Relaxed structures: amorphous Zr50Bi39Ti11 oxide

A learned potential made each cell by melting and quenching, and DFT then relaxed it at 0 K.

A cell of the glass, with its volume free (Bi14O65Ti4Zr18), relaxed in r2SCAN+rVV10:
101
Lattice="11.3698 0 0 0 11.3698 0 0 0 11.3698" pbc="T T T"
O 3.472 0.776 0.413
O 0.08 4.014 0.374
O 7.169 8.462 0.369
O 9.005 1.298 0.476
O 0.531 0.772 0.586
Zr 1.069 5.744 0.554
O 6.565 0.572 0.92
Zr 9.35 8.267 1.123
Bi 2.949 9.066 1.203
O 6.548 4.835 1.354
O 11.193 7.22 1.413
O 9.376 10.282 1.399
Zr 6.14 6.866 1.463
Bi 4.951 1.796 1.601
O 8.22 6.673 1.871
Zr 8.207 0.638 2.214
O 1.844 2.608 2.159
Bi 8.725 4.562 2.2
O 4.494 8.017 2.302
Zr 0.712 0.814 2.564
O 1.942 5.724 2.621
O 0.511 10.177 2.873
O 7.613 2.42 2.969
O 10.175 0.878 3.186
O 10.638 5.209 3.235
O 9.769 8.314 3.211
O 2.055 8.128 3.322
O 5.52 6.086 3.371
O 5.487 0.291 3.453
Zr 0.08 7.121 3.497
O 2.378 0.312 3.73
O 8.051 10.604 3.736
Bi 1.355 4.122 3.899
Zr 3.574 6.83 4.037
Bi 5.986 9.669 4.008
Zr 10.069 10.181 4.01
O 7.838 4.852 4.194
O 5.022 2.769 4.504
Zr 1.843 9.808 4.585
Zr 4.033 0.978 4.785
O 3.228 4.986 4.909
Ti 6.52 6.144 4.899
O 3.943 10.043 4.948
Bi 7.071 2.91 4.977
O 0.122 8.646 5.088
O 0.637 5.958 5.218
O 0.151 11.103 5.319
O 5.096 7.42 5.408
O 2.545 2.309 5.668
O 7.777 7.344 5.696
O 2.584 7.708 5.762
O 6.027 4.863 6.07
O 9.443 9.71 6.075
Bi 10.053 4.487 6.169
O 6.419 9.902 6.201
O 4.733 0.877 6.603
Bi 4.027 3.85 6.615
Ti 7.903 8.909 6.629
O 8.032 0.744 6.759
O 10.554 2.43 6.769
Ti 11.248 9.703 6.778
O 1.886 10.189 6.78
Bi 4.012 8.852 7.007
Bi 1.377 1.106 7.118
Zr 1.362 6.529 7.082
Ti 9.559 1.128 7.608
O 8.569 4.61 7.714
O 11.282 5.199 7.683
Zr 6.256 0.347 7.77
O 2.831 5.316 7.802
O 0.096 8.186 7.831
O 10.771 11.077 7.977
Bi 6.845 6.261 8.117
O 7.656 8.583 8.357
O 2.453 7.646 8.624
O 6.409 2 8.717
O 4.817 10.501 8.766
O 2.492 1.247 9.001
O 5.214 4.968 9.003
O 5.19 7.693 8.963
O 9.242 1.643 9.262
Bi 9.629 4.636 9.639
Zr 3.641 6.242 9.664
O 7.216 10.964 9.661
Zr 0.727 8.239 9.858
O 7.817 5.936 10.03
Zr 3.323 11.132 10.048
Zr 6.203 9.198 10.075
O 0.154 6.347 10.201
O 1.711 10.002 10.31
Zr 7.359 1.559 10.503
O 8.027 3.507 10.704
O 10.339 8.822 10.734
Zr 6.259 4.518 10.768
O 2.673 4.849 10.904
Bi 10.278 11.19 10.865
O 5.556 2.656 11.091
O 5.09 6.337 11.244
O 4.523 9.587 11.151
Bi 1.749 2.673 11.308
O 2.319 7.469 11.276

A cell of the glass, with its volume free (Bi14O65Ti4Zr18), relaxed in r2SCAN+rVV10:
101
Lattice="11.2393 0 0 0 11.2393 0 0 0 11.2393" pbc="T T T"
O 7.782 4.678 0.064
O 8.472 8.389 0.288
O 6.229 10.426 0.33
O 8.322 1.655 0.599
O 1.837 4.33 0.606
O 3.365 9.848 0.701
O 1.797 7.639 0.789
O 11.048 9.792 1.021
Zr 10.07 0.471 1.08
O 10.738 2.471 1.143
O 5.312 8.159 1.243
Bi 5.357 5.97 1.476
Bi 3.902 0.683 1.583
Zr 7.204 9.065 1.752
Bi 8.658 3.376 1.871
O 2.153 1.817 2.246
O 8.528 10.655 2.178
O 4.448 3.607 2.252
Zr 2.987 8.416 2.428
O 3.531 6.292 2.522
Bi 2.429 4.035 2.687
O 7.626 7.319 2.755
O 6.843 2.592 2.961
Bi 10.728 9.281 3.066
O 0.056 0.143 3.214
O 3.076 10.639 3.171
O 9.189 1.743 3.404
O 6.353 10.02 3.39
O 1.35 8.421 3.474
O 9.441 5.046 3.575
Zr 7.409 0.592 3.677
O 5.209 0.891 3.8
Ti 5.138 2.784 3.833
Ti 8.654 6.604 4.075
Zr 1.94 0.889 4.31
O 3.996 8.356 4.254
O 3.225 2.626 4.542
O 0.363 2.54 4.59
Ti 10.232 1.07 4.833
O 9.936 7.601 4.789
Zr 4.837 10.116 4.849
Bi 0.05 4.658 4.96
O 5.609 3.993 5.068
O 8.801 10.948 5.066
Bi 5.261 6.679 5.277
Bi 7.852 3.598 5.503
O 7.65 6.092 5.485
O 7.061 1.572 5.556
O 6.124 8.576 5.646
O 3.301 0.036 5.657
O 0.467 0.15 5.714
O 9.576 1.771 6.427
O 9.869 4.5 6.513
Bi 10.326 8.78 6.699
O 5.921 10.837 6.697
Bi 3.245 3.581 6.789
O 1.307 4.608 6.798
O 3.713 6.446 6.874
Zr 7.943 0.427 7.048
O 4.052 9.264 7.182
O 2.204 1.783 7.306
Bi 2.332 8.09 7.278
O 8.303 8.432 7.364
O 7.382 4.245 7.478
Zr 8.355 6.181 7.542
O 10.373 6.74 7.489
O 6.178 6.764 7.547
Zr 3.606 0.18 7.697
Zr 6.142 8.953 7.675
O 9.6 10.64 7.817
Bi 0.217 0.872 7.856
O 4.57 2.019 8.177
O 1.818 10.505 8.249
Zr 11.145 4.799 8.301
O 7.856 1.708 8.72
Zr 4.646 6.245 8.87
O 7.22 10.326 8.87
O 3.18 4.537 8.981
O 9.215 4.809 9.119
O 2.752 7.394 9.229
O 0.358 3.089 9.32
O 10.827 8.796 9.329
Zr 7.484 3.646 9.442
O 5.729 4.602 9.376
O 8.214 7.11 9.432
O 5.362 8.143 9.547
O 4.463 10.692 9.529
Zr 8.907 9.177 9.556
Zr 4.333 3.018 9.84
O 0.34 5.917 9.912
Zr 7.255 0.617 10.42
O 6.098 2.33 10.601
Bi 1.18 9.669 10.566
O 9.066 10.9 10.644
O 0.43 0.562 10.79
Zr 2.094 6.141 10.841
Ti 4.828 9.46 10.775
O 3.024 1.892 10.863
O 4.185 5.934 10.973
Bi 9.282 6.254 11.016
Zr 1.045 2.487 11.091

A cell of the glass, with its volume free (Bi14O65Ti4Zr18), relaxed in r2SCAN+rVV10:
101
Lattice="11.2202 0 0 0 11.2202 0 0 0 11.2202" pbc="T T T"
O 5.55 2.817 0.116
O 8.653 10.677 0.08
Zr 2.16 2.77 0.224
Zr 8.766 8.622 0.189
O 1.026 10.112 0.165
O 2.35 7.848 0.278
Zr 10.639 0.096 0.529
Bi 0.16 5.381 0.961
O 0.707 1.619 1.12
O 2.217 4.827 1.068
O 4.783 5.655 1.102
O 5.457 8.507 1.192
O 7.11 4.496 1.287
O 10.312 9.418 1.648
O 3.527 2.317 1.673
Zr 6.599 6.665 1.705
O 7.836 8.434 1.999
Zr 1.257 9.045 1.97
O 4.36 10.598 1.974
O 9.586 1.102 2.091
Zr 5.272 3.488 2.088
O 10.914 3.996 2.544
O 1.017 6.815 2.525
Zr 3.219 6.234 2.571
Bi 7.711 0.165 2.732
O 3.057 8.354 2.878
Ti 4.83 8.97 2.925
O 1.775 10.844 2.868
O 5.676 1.614 3.019
Zr 0.057 1.992 3.083
Zr 3.516 0.851 3.163
Bi 8.554 4.093 3.2
O 8.044 6.16 3.184
O 5.23 7.072 3.242
O 3.889 4.424 3.269
Bi 9.311 8.3 3.598
O 1.906 2.183 3.772
O 6.464 3.902 3.842
O 0.437 8.921 3.949
O 6.017 9.654 4.127
O 10.971 0.342 4.321
O 8.651 10.235 4.368
O 7.964 1.469 4.51
O 2.669 6.163 4.616
O 10.336 2.647 4.871
Bi 0.783 6.996 4.932
O 3.44 10.641 4.855
O 4.141 1.919 4.989
Zr 6.146 2.207 5.053
Bi 2.775 3.801 5.104
Zr 1.324 10.503 5.069
O 8.99 4.872 5.447
O 8.16 7.957 5.501
Bi 7.171 6.078 5.697
Zr 9.62 0.706 5.823
Zr 7.044 9.735 5.906
O 5.854 0.349 6.12
O 0.802 4.466 6.215
O 1.63 8.654 6.153
Ti 10.261 3.777 6.278
O 2.091 0.853 6.413
O 5.858 3.802 6.405
Ti 3.958 0.463 6.49
Bi 3.689 8.284 6.789
O 11.1 10.862 6.769
O 8.319 10.831 6.982
O 9.5 2.286 7.291
O 6.131 8.476 7.252
O 3.32 4.656 7.4
O 3.706 10.26 7.651
O 4.185 1.946 7.837
O 7.744 6.163 7.818
Ti 4.938 3.825 7.913
O 10.518 4.464 8.096
O 0.817 2.431 8.282
Bi 1.22 0.358 8.355
Zr 1.532 4.313 8.411
O 2.892 7.454 8.512
O 6.229 2.813 8.924
Bi 9.781 6.315 8.91
Zr 6.684 7.507 9.004
O 5.633 5.258 9.244
Bi 7.908 0.103 9.346
Zr 10.076 2.837 9.389
O 0.908 6.034 9.438
O 8.005 8.985 9.447
Bi 1.182 8.229 9.728
O 10.492 0.771 9.788
O 3.126 3.691 9.781
Zr 4.732 1.629 9.851
O 5.002 7.91 9.933
O 9.035 4.717 10.102
O 5.766 11.137 10.134
O 8.332 2.315 10.341
Bi 3.759 6.043 10.308
O 2.904 1.116 10.425
Zr 7.092 3.964 10.434
O 0.411 3.605 10.532
O 10.384 7.618 10.789
O 7.483 6.934 10.99
Bi 4.249 9.672 11.072

A cell of the glass, with its volume free (Bi14O65Ti4Zr18), relaxed in r2SCAN+rVV10:
101
Lattice="11.3118 0 0 0 11.3118 0 0 0 11.3118" pbc="T T T"
O 5.991 1.271 0.041
O 3.216 10.23 0.134
Bi 4.835 5.594 0.184
O 0.502 4.659 0.736
O 2.735 5.931 0.762
O 4.37 3.472 0.883
Zr 10.352 3.271 0.974
Zr 2.297 3.466 0.959
Zr 2.785 8.345 1.06
Zr 1.737 0.223 1.19
O 9.527 1.305 1.234
O 9.585 6.347 1.286
O 4.745 8.032 1.321
O 7.566 8.728 1.389
Zr 8.582 10.755 1.723
O 0.748 2.181 1.755
O 0.929 7.654 1.783
Zr 5.537 1.869 1.978
O 10 9.309 2.033
O 3.533 1.104 2.19
O 6.7 0.072 2.28
Ti 8.845 7.662 2.293
O 6.757 3.339 2.461
O 2.325 9.708 2.543
Bi 0.4 5.867 2.766
O 0.39 11.179 2.822
O 2.206 4.27 2.91
O 7.4 6.626 2.937
Zr 5.998 8.22 2.939
O 9.893 3.462 2.965
Zr 0.369 9.127 3.267
Zr 10.661 1.473 3.485
O 8.866 0.444 3.628
Bi 7.9 4.42 3.839
O 10.018 7.516 3.826
O 7.785 9.159 3.947
O 5.245 9.903 4.01
Bi 3.446 0.074 4.107
O 5.369 1.345 4.064
O 4.954 6.986 4.059
O 1.723 1.781 4.377
O 1.387 7.288 4.413
Zr 7.015 11.067 4.438
Ti 2.202 3.463 4.53
O 11.063 9.716 5.095
O 3.881 3.61 5.222
O 0.809 4.427 5.348
O 10.559 1.91 5.378
Zr 9.309 8.713 5.438
O 6.917 3.253 5.475
Bi 3.967 7.87 5.673
Ti 5.146 2.386 5.757
O 8.528 10.521 6.03
Zr 0.895 6.37 6.154
O 6.44 0.638 6.32
O 3.96 1.016 6.304
O 9.048 4.631 6.397
O 10.631 7.521 6.577
O 5.655 9.088 6.553
Zr 10.709 3.326 6.734
O 8.161 7.695 6.887
O 5.218 6.462 7
O 2.525 6.664 7.133
Bi 0.981 11.153 7.094
O 2.919 10.084 7.194
O 5.373 3.179 7.439
Zr 4.878 10.81 7.427
Zr 7.439 3.59 7.501
Zr 8.113 0.326 7.596
O 9.063 2.293 7.624
O 11.249 5.217 7.715
Zr 9.452 6.242 7.729
O 0.879 2.502 7.783
Bi 3.954 5.046 8.026
Bi 6.349 7.89 8.175
O 0.692 9.474 8.462
O 7.844 5.235 8.609
O 6.832 10.404 8.607
O 9.757 11.202 8.792
O 6.979 1.91 8.854
O 1.799 0.463 8.998
O 4.505 9.058 9.04
O 4.473 0.184 9.286
Zr 2.649 9.851 9.456
Ti 1.312 2.214 9.579
O 5.534 4.562 9.699
O 3.643 6.321 9.735
O 9.722 6.846 9.661
Bi 4.947 2.358 9.775
Bi 10.516 9.53 10.022
O 2.207 3.863 10.071
Bi 1.48 6.046 10.226
Bi 8.838 1.49 10.321
O 11.04 2.386 10.4
O 1.879 8.252 10.527
Bi 5.853 10.389 10.693
Bi 8.232 5.894 10.836
O 8.22 10.785 11.036
O 8.823 3.909 11.129
O 2.379 1.689 11.173
O 0.48 10.697 11.233

A cell of the glass, with its volume free (Bi14O65Ti4Zr18), relaxed in r2SCAN+rVV10:
101
Lattice="11.4301 0 0 0 11.4301 0 0 0 11.4301" pbc="T T T"
O 7.992 11.102 0.175
Bi 7.726 1.845 0.473
O 2.114 1.967 0.544
Zr 4.467 6.345 0.503
Ti 1.431 9.678 0.621
Zr 9.948 10.581 0.603
O 4.704 8.396 0.679
O 6.309 5.518 0.823
O 8.715 8.531 0.811
Ti 0.355 1.987 0.961
O 0.491 11.216 0.955
Zr 3.958 2.496 1.092
O 9.879 1.19 1.278
O 3.699 4.533 1.321
O 3.14 10.277 1.399
Bi 0.822 6 1.529
O 1.598 8.227 1.838
O 0.26 3.637 1.888
O 5.914 2.352 1.994
Bi 8.743 6.153 1.981
Bi 7.28 9.493 2.449
Zr 3.55 8.649 2.6
O 9.497 10.289 2.638
O 4.052 6.637 2.66
O 10.622 6.657 2.876
O 3.123 2.764 3.022
O 0.381 1.399 3.215
O 7.715 7.535 3.272
Zr 3.51 4.719 3.354
Zr 9.949 0.673 3.451
O 8.267 1.753 3.476
O 8.101 4.701 3.55
O 1.604 5.293 3.592
O 5.373 8.664 3.597
Zr 6.749 3.025 3.765
Zr 0.885 3.231 3.831
O 5.397 4.69 4.189
Zr 6.078 6.686 4.383
O 2.798 9.232 4.388
O 6.962 10.619 4.364
Bi 4.758 11.06 4.502
Bi 11.299 8.06 4.744
O 5.562 1.709 4.839
O 10.751 3.756 4.943
O 9.803 0.182 5.351
O 2.345 3.673 5.369
Zr 9.033 4.787 5.466
O 10.123 6.565 5.694
O 7.611 3.247 5.8
O 7.341 6.216 5.8
O 4.628 6.957 5.797
Bi 7.787 0.511 5.905
O 3.304 0.776 6.01
O 1.494 7.263 5.961
Zr 3.2 8.47 6.206
O 4.769 9.928 6.331
Bi 4.237 2.722 6.365
Bi 1.207 5.133 6.604
O 10.611 9.13 6.665
Bi 8.924 7.828 7.295
O 2.057 9.833 7.253
O 9.242 4.352 7.49
O 7.19 10.447 7.551
Ti 2.773 0.177 7.682
O 5.871 1.964 7.722
O 3.137 5.706 7.703
Zr 5.184 6.365 7.807
Zr 7.624 3.087 7.927
O 6.518 7.874 7.906
O 8.69 1.268 8.092
Ti 5.618 9.453 8.084
O 6.289 4.678 8.233
O 4.057 8.205 8.191
O 0.967 0.343 8.332
O 3.188 1.97 8.306
Bi 0.223 9.708 8.502
O 10.387 6.981 8.715
Bi 10.833 1.726 8.857
O 0.912 4.987 8.884
O 4.122 11.042 8.858
Bi 1.995 6.849 9.225
O 8.984 9.182 9.242
Zr 7.985 11.038 9.364
Zr 4.862 1.641 9.528
Bi 10.256 4.905 9.585
O 10.091 -0.001 9.904
O 5.068 6.234 9.931
O 6.074 9.849 9.861
O 6.822 1.191 9.986
O 8.051 3.469 9.991
O 8.184 6.248 10.18
Zr 6.658 4.946 10.356
O 2.346 9.578 10.451
Zr 9.498 7.754 10.605
O 5.04 3.249 10.732
O 11.134 2.587 10.795
Zr 4.248 10.122 10.951
O 2.573 6.382 11.127
O 11.171 9.046 11.212
O 4.502 0.662 11.365
O 10.659 6.194 11.383
